Relaxed structures from a DFT study of an O vacancy holding one H in amorphous Ga-Zn oxide (Ga:Zn = 2:1)

They can include metastable forms and reference structures, such as a clean host or a free molecule. Learned potentials proposed many of the starting structures, and made any amorphous part.

A periodic cell (Ga48HO95Zn24, charge +1), relaxed in r2SCAN:
168
Lattice="12.9038 0 0 0 12.9038 0 0 0 12.9038" pbc="T T T"
Ga 5.557 2.702 0.14
Zn 2.444 4.618 0.091
O 10.898 2.733 0.174
Ga 9.1 3.319 0.215
O 9.39 5.14 0.196
O 9.039 0.228 0.252
Ga 12.229 10.893 0.255
O 5.817 0.728 0.521
Ga 4.756 9.234 0.5
O 4.402 11.013 0.496
O 0.769 3.563 0.646
O 3.721 3.072 0.708
O 1.878 0.566 0.994
O 9.067 10.365 1.076
O 11.552 12.497 1.077
O 11.911 6.105 1.343
H 3.494 8.419 1.264
O 11.635 9.49 1.318
O 6.336 8.824 1.401
Ga 9.756 11.988 1.525
Ga 5.258 12.192 1.602
O 2.095 5.784 1.653
Ga 6.899 7.013 1.669
O 8.735 7.245 1.676
Ga 10.109 6.035 1.806
Ga 1.976 7.58 1.777
O 5.921 3.344 1.901
Zn 0.01 0.724 2.002
O 8.907 2.65 1.956
Zn 0.402 4.824 2.075
Ga 7.668 9.894 2.071
O 6.829 11.589 2.378
Ga 4.112 3.374 2.472
Zn 10.66 3.002 2.564
Ga 2.59 0.451 2.716
Ga 7.421 3.009 2.914
O 5.841 6.557 3.048
O 0.94 8.513 3.003
Ga 12.107 9.134 3.008
O 4.077 12.308 3.019
O 12.249 2.235 3.055
O 10.192 4.82 3.18
O 9.423 12.31 3.302
O 3.151 2.071 3.368
O 1.018 12.754 3.422
O 11.06 7.769 3.749
Ga 7.661 12.636 3.711
O 7.003 1.423 3.818
O 3.047 7.414 3.808
O 8.172 9.382 3.8
O 3.991 4.35 4.002
O 0.525 4.751 3.998
Ga 4.835 7.698 4.066
O 5.168 9.531 4.109
O 11.929 10.636 4.123
O 7.508 4.334 4.153
Ga 0.087 3.026 4.548
Zn 3.797 10.973 4.453
Zn 5.724 5.005 4.636
Zn 2.302 5.623 4.618
Ga 9.508 8.252 4.631
Zn 12.225 6.354 4.736
Ga 9.232 5.054 4.796
Ga 1.854 8.585 4.809
O 1.908 10.485 4.808
Zn 10.181 11.184 4.788
Ga 0.46 11.648 4.754
O 8.516 6.771 4.934
Ga 6.769 9.951 4.941
Ga 3.063 2.782 5.17
O 7.251 11.684 5.237
O 1.382 2.005 5.402
Zn 6.221 2.036 5.432
O 0.943 7.091 5.514
O 5.198 6.697 5.663
O 10.88 5.53 5.778
O 4.279 1.67 6.044
O 9.91 9.47 5.986
O 12.043 2.884 6.13
O 2.69 4.369 6.15
Zn 7.1 6.991 6.192
O 9.676 12.376 6.236
O 12.685 12.649 6.205
O 9.113 3.735 6.255
O 3.071 8.785 6.333
O 4.353 11.441 6.342
O 5.969 3.679 6.437
O 6.811 8.878 6.401
O 6.651 0.8 6.874
Ga 0.308 1.506 6.928
Ga 10.872 4.072 6.897
Ga 4.921 0.12 7.022
Zn 3.878 7.15 6.973
Ga 7.972 12.409 6.985
Ga 7.574 4.017 7.23
O 12.713 9.067 7.315
Ga 11.131 12.578 7.31
Ga 3.376 10.233 7.389
Zn 0.751 7.369 7.519
Ga 10.933 9.426 7.508
O 7.573 5.829 7.626
Zn 4.713 2.724 7.765
Ga 2.4 4.798 7.91
O 6.971 11.178 8.045
O 11.522 1.277 8.076
O 2.49 6.603 8.076
Ga 6.406 9.456 8.057
O 1.451 1.317 8.352
O 11.335 11.101 8.403
O 2.194 11.183 8.385
O 0.829 4.183 8.581
O 4.63 9.368 8.61
Zn 0.498 10.366 8.604
O 8.632 0.099 8.713
O 4.45 0.798 8.67
O 10.87 4.279 8.727
O 7.634 3.245 8.883
O 3.747 3.914 8.856
O 12.473 6.726 8.993
O 10.294 8.641 9.115
Zn 2.592 0.014 9.197
O 7.338 8.326 9.192
Ga 7.173 6.431 9.287
Ga 8.138 1.634 9.548
Ga 12.415 4.988 9.563
Zn 1.353 2.628 9.706
Ga 11.224 1.701 9.819
Zn 9.236 4.196 9.781
Ga 7.313 11.772 9.814
O 5.556 6.082 9.927
Ga 11.812 8.06 10.058
Ga 8.778 8.951 10.189
O 0.339 9.222 10.202
Zn 10.562 11.442 10.277
O 8.498 5.812 10.425
O 8.704 10.754 10.381
O 9.585 2.366 10.479
Ga 4.566 9.832 10.457
O 5.624 11.322 10.529
Zn 4.939 0.591 10.623
O 12.468 2.803 10.589
O 7.072 0.571 10.733
Ga 3.966 3.931 10.681
O 11.367 0.192 10.82
O 3.048 0.288 11.163
O 5.108 2.594 11.248
O 2.305 3.231 11.246
O 2.938 10.066 11.183
O 12.535 5.241 11.465
Ga 5.216 6.586 11.62
O 11.246 7.656 11.75
O 5.017 8.453 11.739
Ga 1.371 9.29 11.708
O 11.092 10.477 11.823
O 3.859 5.381 11.861
O 8.635 8.227 11.855
Ga 8.416 6.435 12.167
Ga 12.405 3.556 12.269
Zn 2.712 11.747 12.412
Ga 7.468 0.812 12.543
Zn 10.799 0.835 12.48
Zn 2.486 1.771 12.519
O 7.498 2.687 12.508
Ga 12.52 6.735 12.627
Zn 10.137 9.083 12.846
O 1.086 10.745 12.848
O 6.638 6.271 12.857
O 1.171 7.792 12.853

A periodic cell (Ga48HO95Zn24, charge +1), relaxed in HSE06:
168
Lattice="12.9038 0 0 0 12.9038 0 0 0 12.9038" pbc="T T T"
Ga 5.555 2.685 0.148
Zn 2.45 4.611 0.1
O 10.886 2.735 0.16
Ga 9.093 3.312 0.222
O 9.371 5.132 0.188
O 9.03 0.224 0.262
Ga 12.232 10.9 0.257
O 5.82 0.715 0.523
Ga 4.76 9.228 0.498
O 4.409 11.003 0.495
O 0.749 3.59 0.637
O 3.726 3.067 0.72
O 1.861 0.581 1.016
O 9.062 10.364 1.082
O 11.549 12.498 1.077
O 11.892 6.109 1.324
H 3.493 8.424 1.274
O 11.638 9.516 1.332
O 6.336 8.827 1.401
Ga 9.757 11.983 1.523
O 2.088 5.806 1.642
Ga 5.257 12.181 1.6
Ga 6.893 7.015 1.664
O 8.725 7.227 1.668
Ga 1.951 7.594 1.745
Ga 10.093 6.018 1.785
O 5.921 3.317 1.909
Zn 0.006 0.723 2.022
O 8.903 2.655 1.961
Zn 0.401 4.848 2.07
Ga 7.665 9.896 2.074
O 6.825 11.586 2.383
Ga 4.121 3.345 2.483
Zn 10.647 3 2.586
Ga 2.587 0.443 2.72
Ga 7.421 3.003 2.923
O 5.836 6.564 3.04
O 0.949 8.517 2.993
Ga 12.119 9.146 3.014
O 4.068 12.292 3.004
O 12.237 2.238 3.073
O 10.18 4.824 3.171
O 9.418 12.303 3.295
O 3.172 2.047 3.383
O 1.021 12.759 3.44
Ga 7.662 12.63 3.713
O 7.02 1.419 3.829
O 3.052 7.409 3.835
O 11.073 7.793 3.762
O 8.17 9.374 3.797
O 3.991 4.326 4.003
O 0.524 4.751 3.994
Ga 4.836 7.694 4.071
O 5.175 9.523 4.122
O 11.937 10.643 4.13
O 7.506 4.333 4.152
Zn 3.801 10.967 4.455
Ga 0.084 3.033 4.554
Zn 5.717 5.008 4.63
Zn 2.293 5.624 4.628
Ga 9.515 8.258 4.631
Zn 12.223 6.367 4.737
Ga 9.232 5.06 4.791
Ga 1.863 8.583 4.808
O 1.908 10.477 4.801
Zn 10.187 11.196 4.789
Ga 0.467 11.646 4.761
O 8.532 6.777 4.942
Ga 6.777 9.944 4.942
Ga 3.066 2.785 5.172
O 7.264 11.672 5.233
O 1.382 2.024 5.406
Zn 6.226 2.024 5.442
O 0.939 7.104 5.513
O 5.213 6.699 5.664
O 10.884 5.517 5.763
O 9.918 9.473 5.983
O 4.279 1.677 6.052
O 12.047 2.885 6.136
O 2.698 4.37 6.157
Zn 7.115 6.996 6.198
O 9.677 12.382 6.242
O 12.691 12.651 6.21
O 9.113 3.746 6.251
O 3.068 8.798 6.344
O 4.343 11.453 6.348
O 5.981 3.671 6.44
O 6.813 8.88 6.406
O 6.643 0.778 6.87
Ga 0.311 1.506 6.926
Ga 10.871 4.071 6.889
Ga 4.91 0.128 7.022
Zn 3.892 7.174 6.978
Ga 7.972 12.403 6.987
Ga 7.578 4.021 7.228
O 12.709 9.073 7.32
Ga 11.133 12.585 7.307
Ga 3.384 10.241 7.396
Zn 0.761 7.38 7.519
Ga 10.934 9.434 7.505
O 7.569 5.826 7.631
Zn 4.719 2.735 7.765
Ga 2.411 4.802 7.915
O 6.99 11.167 8.05
O 11.521 1.277 8.078
O 2.499 6.602 8.066
Ga 6.417 9.456 8.06
O 1.438 1.323 8.357
O 11.333 11.109 8.393
O 2.199 11.184 8.389
O 0.84 4.206 8.598
O 4.642 9.375 8.609
Zn 0.496 10.376 8.597
O 8.618 0.098 8.713
O 4.446 0.797 8.669
O 10.874 4.301 8.714
O 7.643 3.233 8.869
O 3.748 3.912 8.867
O 12.472 6.74 8.989
O 10.297 8.655 9.112
Zn 2.587 0.022 9.191
O 7.353 8.326 9.186
Ga 7.176 6.435 9.287
Ga 8.139 1.63 9.55
Ga 12.411 5.008 9.55
Zn 1.333 2.642 9.708
Ga 11.223 1.694 9.82
Zn 9.238 4.193 9.764
Ga 7.32 11.769 9.813
O 5.555 6.119 9.915
Ga 11.814 8.073 10.047
Ga 8.782 8.951 10.188
O 0.34 9.229 10.193
Zn 10.566 11.437 10.276
O 8.482 5.798 10.428
O 8.705 10.75 10.384
O 9.585 2.365 10.463
Ga 4.576 9.824 10.456
O 5.635 11.308 10.523
Zn 4.939 0.587 10.617
O 12.46 2.791 10.596
O 7.077 0.565 10.735
Ga 3.953 3.909 10.691
O 11.352 0.192 10.822
O 3.051 0.277 11.168
O 2.945 10.043 11.179
O 5.105 2.586 11.261
O 2.304 3.212 11.254
O 12.512 5.242 11.45
Ga 5.208 6.581 11.61
O 11.259 7.672 11.737
O 5.01 8.447 11.743
Ga 1.366 9.29 11.694
O 8.65 8.214 11.845
O 11.099 10.483 11.829
O 3.865 5.367 11.853
Ga 8.402 6.43 12.162
Ga 12.392 3.561 12.262
Zn 2.725 11.72 12.392
Ga 7.465 0.805 12.543
Zn 10.788 0.831 12.483
Zn 2.49 1.753 12.524
O 7.495 2.674 12.52
Ga 12.508 6.731 12.611
O 1.157 7.794 12.836
Zn 10.14 9.094 12.844
O 1.083 10.744 12.827
O 6.629 6.282 12.851

A periodic cell (Ga48O96Zn24), relaxed in r2SCAN:
168
Lattice="12.9038 0 0 0 12.9038 0 0 0 12.9038" pbc="T T T"
Ga 5.546 2.723 0.121
Zn 2.441 4.646 0.09
O 9.03 0.259 0.241
O 10.881 2.757 0.162
Ga 9.088 3.354 0.219
O 9.388 5.172 0.185
Ga 12.213 10.911 0.25
O 5.809 0.753 0.498
O 4.408 11.042 0.451
O 0.752 3.545 0.648
Ga 4.761 9.25 0.564
O 3.711 3.084 0.691
O 1.862 0.575 0.965
O 9.127 10.401 1.107
O 11.542 12.524 1.065
O 11.911 6.119 1.323
O 6.43 8.88 1.333
O 11.672 9.466 1.282
Ga 9.751 12.051 1.538
O 2.043 5.808 1.62
Ga 6.942 7.066 1.582
Ga 5.247 12.205 1.575
O 8.769 7.301 1.666
Ga 1.988 7.627 1.703
O 3.709 8.335 1.743
Ga 10.119 6.08 1.806
O 5.906 3.339 1.886
Zn 0.003 0.769 1.967
O 8.888 2.673 1.955
Zn 0.399 4.841 2.067
Ga 7.703 9.943 2.069
O 6.835 11.629 2.343
Ga 4.095 3.348 2.461
Zn 10.639 3.039 2.567
Ga 2.564 0.432 2.689
Ga 7.396 3.017 2.914
O 5.809 6.564 2.883
O 0.922 8.461 3.005
Ga 12.107 9.116 2.986
O 4.063 12.315 2.994
O 12.211 2.238 3.052
O 10.16 4.849 3.17
O 3.098 2.06 3.335
O 9.396 12.351 3.311
O 0.98 12.759 3.386
Ga 4.627 7.81 3.531
O 11.008 7.772 3.702
Ga 7.623 12.644 3.723
O 6.982 1.44 3.827
O 8.147 9.409 3.803
O 3.995 4.295 3.998
O 0.48 4.751 3.994
O 5.11 9.558 4.035
O 7.462 4.349 4.148
O 2.977 7.301 4.102
O 11.892 10.633 4.086
Zn 5.69 5.163 4.45
Zn 3.745 10.963 4.43
Ga 0.067 3.023 4.539
Ga 9.472 8.263 4.616
Zn 2.217 5.598 4.683
Zn 12.156 6.368 4.714
O 1.857 10.489 4.745
Ga 0.419 11.655 4.719
Ga 9.185 5.072 4.791
Ga 1.768 8.584 4.838
Zn 10.146 11.175 4.768
O 8.479 6.788 4.914
Ga 6.688 9.921 4.915
Ga 3.05 2.767 5.143
O 7.2 11.661 5.22
O 1.356 1.985 5.377
Zn 6.199 2.079 5.435
O 5.219 6.751 5.489
O 0.795 7.132 5.548
O 10.827 5.538 5.766
O 4.252 1.655 6.018
O 9.906 9.472 5.971
O 12.028 2.899 6.125
O 2.631 4.323 6.139
Zn 7.008 6.998 6.134
O 9.08 3.74 6.249
O 9.639 12.379 6.21
O 12.646 12.656 6.181
O 4.316 11.436 6.331
O 2.902 8.841 6.42
O 6.796 8.904 6.407
O 5.938 3.651 6.505
Zn 3.826 7.155 6.664
O 6.625 0.791 6.849
Ga 0.292 1.51 6.913
Ga 10.845 4.082 6.881
Ga 4.893 0.121 6.991
Ga 7.936 12.401 6.962
Ga 7.543 4.05 7.23
O 12.695 9.112 7.331
Ga 11.088 12.596 7.287
Ga 3.345 10.263 7.433
Zn 0.778 7.423 7.524
Ga 10.915 9.446 7.5
O 7.56 5.867 7.594
Zn 4.705 2.711 7.777
Ga 2.42 4.824 7.891
O 2.54 6.621 7.937
O 11.504 1.287 8.06
Ga 6.372 9.47 8.054
O 6.962 11.187 8.052
O 1.428 1.356 8.345
O 11.291 11.132 8.392
O 2.156 11.256 8.383
O 0.846 4.238 8.592
O 4.616 9.452 8.646
Zn 0.474 10.423 8.592
O 8.623 0.117 8.685
O 4.44 0.805 8.653
O 10.888 4.311 8.71
O 7.659 3.279 8.885
O 3.729 3.913 8.856
O 12.497 6.778 9.005
O 10.276 8.664 9.109
Zn 2.574 0.062 9.203
O 7.307 8.351 9.204
Ga 7.165 6.451 9.26
Ga 8.153 1.656 9.524
Ga 12.421 5.038 9.55
Zn 1.363 2.679 9.695
Ga 11.24 1.709 9.808
Zn 9.254 4.212 9.762
Ga 7.306 11.805 9.805
O 5.576 6.068 9.947
Ga 11.802 8.106 10.055
Ga 8.759 8.98 10.178
O 0.314 9.282 10.194
Zn 10.55 11.458 10.271
O 8.535 5.852 10.369
O 8.689 10.782 10.385
O 9.602 2.378 10.459
Ga 4.566 9.888 10.496
Zn 4.935 0.603 10.614
O 12.478 2.803 10.59
O 5.625 11.382 10.553
O 7.084 0.609 10.715
Ga 3.973 3.974 10.675
O 11.37 0.201 10.814
O 2.907 10.142 11.138
O 3.037 0.334 11.158
O 5.104 2.617 11.23
O 2.305 3.282 11.246
O 12.537 5.256 11.457
Ga 5.21 6.632 11.615
O 11.246 7.666 11.739
Ga 1.363 9.345 11.686
O 8.645 8.253 11.843
O 4.964 8.49 11.765
O 11.081 10.49 11.815
O 3.866 5.412 11.865
Ga 8.446 6.452 12.109
Ga 12.401 3.571 12.261
Zn 2.706 11.787 12.413
Ga 7.461 0.845 12.528
Zn 10.785 0.864 12.46
Zn 2.467 1.808 12.507
O 7.495 2.72 12.494
Ga 12.532 6.76 12.614
O 6.673 6.3 12.793
O 1.182 7.829 12.805
O 1.071 10.785 12.838
Zn 10.14 9.093 12.851

A periodic cell (Ga48HO95Zn24, net moment 1 μB), relaxed in r2SCAN:
168
Lattice="12.9038 0 0 0 12.9038 0 0 0 12.9038" pbc="T T T"
O 6.707 6.223 0.088
O 9.026 0.234 0.219
Ga 5.574 2.66 0.185
O 10.92 2.685 0.187
Zn 2.495 4.643 0.202
Ga 9.118 3.252 0.298
O 9.39 5.087 0.279
Ga 12.174 10.845 0.272
O 5.788 0.679 0.389
O 0.804 3.682 0.599
O 4.3 10.976 0.625
Ga 4.712 9.193 0.722
O 3.746 3.043 0.777
O 1.801 0.726 1.097
H 3.027 8.578 1.141
O 9.115 10.389 1.137
O 11.542 12.476 1.092
O 11.918 6.108 1.269
O 6.509 8.915 1.275
O 11.649 9.388 1.297
Ga 1.675 7.734 1.467
Ga 9.737 12.044 1.531
Ga 5.216 12.227 1.601
Ga 7.063 7.14 1.687
O 8.883 7.316 1.702
O 2.011 5.946 1.772
Ga 10.154 6.027 1.835
Zn 12.885 0.715 2.022
O 8.95 2.609 2.045
O 5.958 3.141 1.985
Zn 0.321 4.829 2.08
Ga 7.674 10.031 2.116
O 6.827 11.704 2.379
Ga 4.17 3.349 2.548
Zn 10.67 2.992 2.683
Ga 2.555 0.578 2.785
Ga 7.465 2.982 3.035
O 0.924 8.533 2.957
Ga 12.076 9.12 3.023
O 4.08 12.484 3.04
O 12.315 2.294 3.056
O 10.321 4.857 3.23
O 6.026 6.923 3.164
Ga 4.68 8.169 3.269
O 9.409 12.311 3.308
O 3.115 2.205 3.54
O 0.996 12.822 3.486
O 4.116 4.757 3.638
O 10.991 7.783 3.75
O 8.078 9.398 3.825
Ga 7.672 12.634 3.801
O 7.594 4.542 3.942
Zn 2.432 5.702 3.86
O 7.136 1.444 4.016
O 0.625 4.733 3.995
O 5.116 9.792 4.042
O 3.215 7.53 4.141
O 11.935 10.645 4.095
Zn 5.818 5.305 4.375
Ga 0.172 3.015 4.585
Ga 9.436 8.283 4.62
Zn 3.79 11.199 4.581
Zn 12.216 6.367 4.738
Ga 9.262 5.115 4.796
Ga 1.815 8.688 4.796
O 1.91 10.572 4.76
Zn 10.23 11.204 4.783
Ga 0.424 11.69 4.801
Ga 6.68 9.934 4.995
O 8.511 6.801 5.078
O 7.16 11.675 5.304
Ga 3.047 2.406 5.448
O 0.824 7.251 5.4
O 1.321 1.852 5.49
Zn 6.171 1.801 5.625
O 10.904 5.556 5.815
O 4.318 1.233 5.954
O 9.789 9.521 5.963
O 12.075 2.873 6.127
O 9.18 3.702 6.145
O 5.228 6.176 6.12
O 9.591 12.4 6.122
O 6.202 3.609 6.193
O 3.019 4.057 6.237
Zn 7.031 6.914 6.296
O 12.547 12.579 6.264
O 6.601 8.805 6.417
Zn 3.678 7.17 6.492
O 2.8 8.842 6.498
O 4.395 11.34 6.484
Ga 10.901 4.051 6.867
Ga 0.24 1.374 6.996
Ga 7.953 12.304 7.039
Zn 4.812 4.492 7.132
O 6.666 0.715 7.185
Ga 7.688 3.892 7.191
Ga 4.909 0.045 7.264
O 12.553 9.045 7.274
Zn 0.719 7.424 7.391
Ga 10.84 12.637 7.43
Ga 10.796 9.426 7.481
Ga 3.329 10.223 7.531
O 7.576 5.682 7.708
O 2.377 6.478 7.742
Ga 2.31 4.695 7.862
O 11.539 1.286 8.106
Ga 6.322 9.381 8.108
O 7.027 11.074 8.198
O 1.473 1.239 8.376
O 2.034 11.145 8.397
O 11.208 11.082 8.388
O 9.036 0.054 8.535
Zn 0.324 10.41 8.474
O 0.782 4.067 8.58
O 10.866 4.236 8.706
O 4.584 9.366 8.738
O 7.796 3.093 8.814
O 3.851 4.121 8.798
O 12.497 6.731 8.948
O 4.394 0.094 8.973
O 10.177 8.572 9.058
O 7.261 8.196 9.213
Zn 2.472 12.768 9.337
Ga 8.283 1.448 9.416
Ga 7.164 6.29 9.358
Ga 12.39 5.003 9.47
Zn 1.429 2.555 9.73
Zn 9.262 4.062 9.812
Ga 11.304 1.599 9.875
Ga 11.732 8.047 9.964
Ga 7.144 11.54 10.024
O 0.189 9.275 10.116
O 5.624 5.892 10.173
Ga 8.708 8.867 10.198
Zn 10.524 11.357 10.289
O 8.689 10.672 10.414
O 9.64 2.233 10.49
O 8.529 5.689 10.465
O 7.149 0.451 10.602
Zn 4.766 0.936 10.613
Ga 4.055 4.087 10.626
Ga 4.526 9.668 10.602
O 12.603 2.562 10.707
O 11.4 0.061 10.839
O 5.762 10.911 10.962
O 2.854 10.067 11.126
O 2.429 3.256 11.182
O 2.964 0.323 11.3
O 5.176 2.711 11.263
O 12.385 5.133 11.364
O 11.082 7.574 11.618
Ga 1.251 9.332 11.582
Ga 5.25 6.543 11.823
O 8.549 8.156 11.873
O 11.037 10.399 11.853
O 3.854 5.387 11.991
O 4.818 8.333 11.957
Ga 8.454 6.349 12.177
Ga 12.412 3.495 12.256
Ga 7.462 0.776 12.431
Zn 2.726 11.679 12.423
Zn 10.807 0.799 12.453
O 7.524 2.644 12.535
Ga 12.352 6.648 12.468
Zn 2.444 1.836 12.55
O 0.972 7.736 12.602
O 1.031 10.726 12.814
Zn 10.055 9.037 12.877

A periodic cell (Ga48HO95Zn24, net moment 1 μB), relaxed in HSE06:
168
Lattice="12.9038 0 0 0 12.9038 0 0 0 12.9038" pbc="T T T"
O 6.702 6.235 0.076
O 9.021 0.236 0.231
Ga 5.571 2.644 0.192
O 10.904 2.689 0.173
Zn 2.494 4.632 0.194
Ga 9.109 3.245 0.309
O 9.368 5.078 0.274
Ga 12.18 10.855 0.274
O 5.793 0.67 0.395
O 0.787 3.69 0.586
O 4.313 10.976 0.619
Ga 4.733 9.2 0.703
O 3.748 3.039 0.781
O 1.786 0.746 1.122
O 9.112 10.397 1.143
O 11.542 12.48 1.094
H 3.032 8.583 1.155
O 11.895 6.099 1.256
O 6.519 8.925 1.276
O 11.647 9.417 1.31
Ga 1.678 7.74 1.47
Ga 9.742 12.045 1.532
Ga 5.218 12.222 1.605
Ga 7.06 7.149 1.671
O 8.874 7.299 1.698
O 2.003 5.95 1.755
Ga 10.135 6.007 1.816
Zn 12.879 0.72 2.048
O 5.952 3.122 1.991
O 8.938 2.615 2.054
Zn 0.316 4.838 2.067
Ga 7.678 10.037 2.123
O 6.823 11.702 2.388
Ga 4.169 3.332 2.551
Zn 10.645 2.989 2.723
Ga 2.553 0.576 2.793
Ga 7.455 2.979 3.044
O 0.913 8.529 2.955
Ga 12.077 9.133 3.028
O 4.069 12.473 3.029
O 12.292 2.293 3.082
O 6.01 6.927 3.133
O 10.296 4.859 3.224
Ga 4.679 8.179 3.257
O 9.402 12.308 3.305
O 1 12.826 3.504
O 3.132 2.19 3.552
O 4.108 4.745 3.626
Zn 2.434 5.708 3.82
O 10.995 7.806 3.763
O 8.082 9.396 3.827
Ga 7.671 12.632 3.806
O 7.138 1.439 4.022
O 7.58 4.534 3.954
O 0.623 4.734 3.982
O 5.125 9.785 4.045
O 3.206 7.54 4.099
O 11.937 10.654 4.1
Zn 5.804 5.322 4.352
Ga 0.167 3.028 4.591
Ga 9.439 8.284 4.628
Zn 3.788 11.187 4.58
Zn 12.216 6.389 4.737
Ga 9.253 5.123 4.793
Ga 1.822 8.684 4.792
O 1.904 10.565 4.761
Zn 10.229 11.211 4.784
Ga 0.425 11.689 4.807
Ga 6.687 9.93 4.995
O 8.51 6.805 5.077
O 7.175 11.665 5.303
O 0.827 7.262 5.406
O 1.316 1.873 5.494
Ga 3.045 2.405 5.457
Zn 6.171 1.794 5.632
O 10.904 5.557 5.798
O 4.315 1.239 5.962
O 9.801 9.518 5.966
O 12.078 2.887 6.135
O 9.182 3.718 6.143
O 5.235 6.173 6.109
O 9.593 12.4 6.129
O 6.21 3.592 6.216
O 3.025 4.045 6.262
Zn 7.035 6.916 6.307
O 12.551 12.585 6.266
O 6.609 8.81 6.421
Zn 3.688 7.166 6.512
O 2.836 8.845 6.473
O 4.39 11.348 6.485
Ga 10.9 4.065 6.859
Ga 0.235 1.377 6.992
Ga 7.957 12.301 7.043
Zn 4.817 4.484 7.128
O 6.662 0.695 7.178
Ga 7.695 3.893 7.192
Ga 4.905 0.048 7.262
O 12.555 9.046 7.287
Zn 0.72 7.42 7.392
Ga 10.841 12.639 7.431
Ga 10.803 9.432 7.483
Ga 3.339 10.218 7.523
O 7.573 5.678 7.713
O 2.385 6.482 7.75
Ga 2.325 4.702 7.878
O 11.535 1.285 8.104
Ga 6.335 9.385 8.11
O 7.043 11.07 8.205
O 1.451 1.242 8.382
O 2.048 11.126 8.4
O 11.211 11.086 8.383
O 9.034 0.056 8.533
Zn 0.331 10.404 8.485
O 0.796 4.09 8.598
O 10.871 4.258 8.693
O 4.596 9.36 8.729
O 7.811 3.081 8.803
O 3.859 4.134 8.813
O 12.497 6.734 8.949
O 4.383 0.12 8.963
O 10.187 8.581 9.058
O 7.283 8.2 9.203
Zn 2.468 12.771 9.311
Ga 8.29 1.443 9.422
Ga 7.175 6.299 9.358
Ga 12.389 5.011 9.47
Zn 1.405 2.565 9.734
Zn 9.267 4.061 9.794
Ga 11.302 1.595 9.871
Ga 11.738 8.05 9.958
Ga 7.154 11.534 10.028
O 0.194 9.272 10.123
O 5.632 5.926 10.16
Ga 8.72 8.865 10.197
Zn 10.53 11.357 10.289
O 8.694 10.665 10.418
O 9.644 2.234 10.479
O 8.526 5.681 10.464
O 7.168 0.439 10.61
Zn 4.746 0.928 10.619
Ga 4.043 4.062 10.634
Ga 4.527 9.651 10.589
O 12.586 2.568 10.708
O 11.393 0.069 10.84
O 5.762 10.894 10.937
O 2.86 10.034 11.129
O 2.429 3.236 11.188
O 2.956 0.31 11.302
O 5.172 2.699 11.274
O 12.375 5.138 11.36
O 11.099 7.586 11.612
Ga 1.251 9.32 11.587
Ga 5.245 6.539 11.811
O 8.569 8.144 11.864
O 11.045 10.412 11.859
O 3.86 5.375 11.978
O 4.821 8.328 11.953
Ga 8.443 6.344 12.169
Ga 12.393 3.502 12.251
Ga 7.463 0.773 12.435
Zn 2.737 11.65 12.401
Zn 10.797 0.797 12.456
O 7.52 2.635 12.547
Ga 12.35 6.649 12.466
Zn 2.44 1.817 12.558
O 0.968 7.734 12.611
O 1.03 10.721 12.803
Zn 10.059 9.053 12.874
